Relaxed crystal structures

LiMg2AlTe4 (Pmn21), no spin, relaxed in r2SCAN+rVV10:
{"group": "Pmn2_1", "cell": {"a": 9.036, "b": 7.676, "c": 7.308}, "sites": [["Li", "2a", 0, 0.8419, 0], ["Al", "2a", 0, 0.1733, 0.5022], ["Mg", "4b", 0.2528, 0.3288, 0.0029], ["Te", "4b", 0.242, 0.3254, 0.3854], ["Te", "2a", 0, 0.8528, 0.3777], ["Te", "2a", 0, 0.174, 0.8612]]}

NaInTe2 (I-42d), no spin, relaxed in r2SCAN+rVV10:
{"group": "I-42d", "cell": {"a": 7.28, "c": 11.241}, "sites": [["Na", "4a", 0, 0, 0], ["In", "4b", 0, 0, 0.5], ["Te", "8d", 0.2823, 0.25, 0.125]]}

LiMgBeInTe4 (I-4), relaxed in r2SCAN+rVV10:
{"group": "I-4", "cell": {"a": 6.249, "c": 12.249}, "sites": [["Li", "2a", 0, 0, 0], ["In", "2b", 0, 0, 0.5], ["Mg", "2c", 0, 0.5, 0.25], ["Be", "2d", 0, 0.5, 0.75], ["Te", "8g", 0.2659, 0.2211, 0.1333]]}

Na5Mg10In4GaTe20 (I-4), relaxed in r2SCAN+rVV10:
{"group": "I-4", "cell": {"a": 15.041, "c": 12.37}, "sites": [["Ga", "2a", 0, 0, 0], ["In", "8g", 0.4005, 0.7986, 0.001], ["Na", "2b", 0, 0, 0.5], ["Na", "8g", 0.398, 0.8002, 0.4964], ["Mg", "2c", 0, 0.5, 0.25], ["Mg", "2d", 0, 0.5, 0.75], ["Mg", "8g", 0.4001, 0.3026, 0.2555], ["Mg", "8g", 0.4017, 0.3012, 0.7442], ["Te", "8g", 0.1353, 0.0451, 0.1227], ["Te", "8g", 0.5417, 0.8446, 0.1363], ["Te", "8g", 0.2587, 0.7496, 0.1341], ["Te", "8g", 0.4479, 0.6573, 0.8664], ["Te", "8g", 0.3534, 0.943, 0.8713]]}

Na5Mg10In4GaTe20 (Pmn21), relaxed in r2SCAN+rVV10:
{"group": "Pmn2_1", "cell": {"a": 47.365, "b": 7.894, "c": 7.527}, "sites": [["Ga", "2a", 0, 0.1856, 0.4963], ["In", "4b", 0.1994, 0.1777, 0.502], ["In", "4b", 0.4007, 0.1781, 0.501], ["Na", "2a", 0, 0.8501, -0.0041], ["Na", "4b", 0.1999, 0.8401, -0.0036], ["Na", "4b", 0.4023, 0.8394, -0.0044], ["Mg", "4b", 0.0495, 0.3322, -0.0026], ["Mg", "4b", 0.2507, 0.3335, -0.0001], ["Mg", "4b", 0.4522, 0.3287, -0.0016], ["Mg", "4b", 0.6501, 0.3346, 0], ["Mg", "4b", 0.8511, 0.3335, 0.0013], ["Te", "4b", 0.0448, 0.3384, 0.3696], ["Te", "4b", 0.2475, 0.337, 0.37], ["Te", "4b", 0.4487, 0.3379, 0.3689], ["Te", "4b", 0.6474, 0.3373, 0.3704], ["Te", "4b", 0.8489, 0.335, 0.3718], ["Te", "2a", 0, 0.8629, 0.3987], ["Te", "4b", 0.1996, 0.8359, 0.3995], ["Te", "4b", 0.4007, 0.8362, 0.3996], ["Te", "2a", 0, 0.2035, 0.8463], ["Te", "4b", 0.1998, 0.2025, 0.8732], ["Te", "4b", 0.4008, 0.2035, 0.8722]]}

Na5Mg10In4GaTe20 (P21), relaxed in r2SCAN+rVV10:
{"group": "P2_1", "cell": {"a": 20.526, "b": 7.526, "c": 18.408, "beta": 98.33}, "sites": [["Ga", "2a", 0.7348, 0.4975, 0.7219], ["In", "2a", 0.9365, 0.5009, 0.1222], ["In", "2a", 0.3348, 0.5012, 0.9219], ["In", "2a", 0.1354, 0.5025, 0.5195], ["In", "2a", 0.5358, 0.5022, 0.3223], ["Na", "2a", 0.8702, 0.9952, 0.9896], ["Na", "2a", 0.2701, 0.9949, 0.7865], ["Na", "2a", 0.6682, 0.9967, 0.5883], ["Na", "2a", 0.0694, 0.9962, 0.3825], ["Na", "2a", 0.4659, 0.9952, 0.1845], ["Mg", "2a", 0.0717, -0.0006, 0.135], ["Mg", "2a", 0.468, -0.0008, 0.9326], ["Mg", "2a", 0.8646, -0.0024, 0.7328], ["Mg", "2a", 0.2672, 0.0007, 0.528], ["Mg", "2a", 0.6682, 0.0013, 0.3333], ["Mg", "2a", 0.8658, 0.0003, 0.2352], ["Mg", "2a", 0.2652, 0, 0.0373], ["Mg", "2a", 0.666, -0.0024, 0.8316], ["Mg", "2a", 0.0656, 0.0011, 0.6338], ["Mg", "2a", 0.4634, 0.0014, 0.4312], ["Te", "2a", 0.0646, 0.3697, 0.1375], ["Te", "2a", 0.4627, 0.3693, 0.9374], ["Te", "2a", 0.8547, 0.3696, 0.7363], ["Te", "2a", 0.2634, 0.3709, 0.5361], ["Te", "2a", 0.6641, 0.3716, 0.3407], ["Te", "2a", 0.871, 0.3706, 0.2332], ["Te", "2a", 0.271, 0.3708, 0.0344], ["Te", "2a", 0.6749, 0.3699, 0.8269], ["Te", "2a", 0.0712, 0.3712, 0.6315], ["Te", "2a", 0.4728, 0.3716, 0.4354], ["Te", "2a", 0.8677, 0.398, 0.9856], ["Te", "2a", 0.2672, 0.3988, 0.7848], ["Te", "2a", 0.6706, 0.401, 0.593], ["Te", "2a", 0.0675, 0.4001, 0.3829], ["Te", "2a", 0.4675, 0.399, 0.1856], ["Te", "2a", 0.9437, 0.8716, 0.1342], ["Te", "2a", 0.3402, 0.8723, 0.9333], ["Te", "2a", 0.7394, 0.8474, 0.7304], ["Te", "2a", 0.1395, 0.8737, 0.529], ["Te", "2a", 0.5401, 0.8738, 0.3291]]}
